Relaxed surfaces of MgIn2O4 (Imma)

Miller indices refer to the conventional cell with roughly a = 6.3 Å, b = 6.4 Å, c = 9.0 Å. A slab's termination, or an adsorbate's site, needn't be the most stable one. Unless it was free, the lattice is the bulk crystal's, which may come from another functional.

A (001) slab with H added as an adsorbate (1 H, 8 In, 4 Mg and 16 O atoms), relaxed in RPBE with the first 18 atoms held:
29
Lattice="6.3793 0 0 0 6.4908 0 0 0 23.5136" pbc="T T F"
O 6.209 3.251 5.729
O 4.742 0.127 6.233
Mg 5.479 4.852 6.345
In 5.986 1.673 6.913
In 3.19 0.018 8.022
O 1.535 1.549 8.117
O 1.568 4.931 8.093
O 4.55 4.72 8.19
In 2.901 3.261 8.372
O 4.437 1.744 8.455
In 6.287 4.878 9.491
O 3.017 0.122 10.367
Mg 1.39 1.535 10.476
Mg 4.579 1.535 10.538
O 2.962 3.047 10.511
O 6.152 3.047 10.503
O 6.207 0.122 10.646
In 3.098 4.878 11.523
In 6.237 3.268 12.686
O 1.286 1.609 12.759
O 4.779 1.606 12.769
In 6.245 6.43 12.843
O 1.443 4.828 13.038
O 4.664 4.834 13.075
In 3.036 1.482 14.025
Mg 3.013 4.898 14.562
O 3.064 3.153 15.348
O 2.968 0.066 15.412
H 2.997 2.796 16.245

A (001) slab (8 In, 4 Mg and 16 O atoms), relaxed in RPBE with the first 18 atoms held:
28
Lattice="6.3793 0 0 0 6.4908 0 0 0 23.5136" pbc="T T F"
O 6.209 3.251 5.729
O 4.742 0.127 6.233
Mg 5.479 4.852 6.345
In 5.986 1.673 6.913
In 3.19 0.018 8.022
O 1.535 1.549 8.117
O 1.568 4.931 8.093
O 4.55 4.72 8.19
In 2.901 3.261 8.372
O 4.437 1.744 8.455
In 6.287 4.878 9.491
O 3.017 0.122 10.367
Mg 1.39 1.535 10.476
Mg 4.579 1.535 10.538
O 2.962 3.047 10.511
O 6.152 3.047 10.503
O 6.207 0.122 10.646
In 3.098 4.878 11.523
O 1.249 1.744 12.56
In 6.091 3.261 12.642
O 1.361 4.72 12.826
O 4.726 1.548 12.896
O 4.758 4.931 12.921
In 0.003 0.018 12.991
In 2.799 1.675 14.1
Mg 2.294 4.853 14.671
O 1.558 0.128 14.781
O 3.026 3.252 15.285
